Relaxed point defects in Ta5N6 (P63/mcm)

Each is one defect in a periodic cell, named by the atoms that it adds and removes. Nearby atoms may have rearranged, and its site needn't be the most stable one. Unless it was free, the lattice is the bulk crystal's, which may come from another functional.

One interstitial H atom (HN36Ta30), relaxed in r2SCAN with the lattice free:
67
Lattice="-7.7949 -4.5004 0 7.8042 -4.5166 -0.0162 -0.0108 0.0188 10.3826" pbc="T T T"
Ta 0.016 -6.051 0.001
Ta 5.235 -3.037 0.001
N 0.906 -7.453 1.25
N -4.372 -4.487 1.24
N 0.812 -4.506 1.235
N 6.004 -4.51 1.25
N -1.721 -2.956 1.24
N 3.499 -2.954 1.235
N 0.886 -1.531 1.231
N -1.705 -6.045 1.254
N 3.472 -6.01 1.303
Ta -0.841 -7.54 2.594
Ta 1.758 -5.954 2.59
Ta -3.438 -5.95 2.579
Ta -6.123 -4.477 2.582
Ta -0.92 -4.496 2.579
Ta 4.28 -4.498 2.59
Ta -3.444 -3.033 2.597
Ta 1.755 -3.036 2.575
Ta -0.854 -1.435 2.582
N 0.932 -7.452 3.93
N -1.713 -6.03 3.936
N 3.488 -6.038 3.923
N -4.407 -4.488 3.916
N 0.825 -4.496 3.916
N 5.99 -4.532 3.93
N 3.484 -2.961 3.916
N -1.702 -2.926 3.916
N 0.882 -1.524 3.914
Ta 0.037 -6.027 5.147
Ta 5.204 -3.044 5.147
Ta -5.203 -5.993 5.158
Ta -0.001 -2.989 5.158
Ta -5.099 -2.937 5.319
Ta -2.699 -1.552 5.319
H -2.764 -4.211 5.528
N -3.177 -3.495 6.125
N -0.883 -7.468 6.424
N -3.494 -6.097 6.449
N 1.667 -6.003 6.443
N -6.014 -4.523 6.428
N -0.765 -4.521 6.449
N 4.368 -4.444 6.443
N 1.705 -2.951 6.435
N -0.868 -1.552 6.428
Ta 3.399 -5.884 7.699
Ta -4.268 -4.542 7.736
Ta -1.724 -3.073 7.736
Ta 0.842 -7.564 7.766
Ta -1.745 -5.976 7.784
Ta 0.914 -4.487 7.795
Ta 6.133 -4.509 7.766
Ta 3.432 -3.033 7.795
Ta 0.843 -1.456 7.772
N -3.488 -2.957 8.935
N -0.874 -7.484 9.105
N 1.707 -6.06 9.109
N -3.479 -6.039 9.134
N -5.993 -4.489 9.095
N -0.823 -4.505 9.134
N 4.397 -4.507 9.109
N 1.701 -2.943 9.133
N -0.909 -1.553 9.095
Ta -5.094 -2.916 10.347
Ta -2.72 -1.545 10.347
Ta -5.202 -5.958 10.364
Ta -0.031 -2.973 10.364
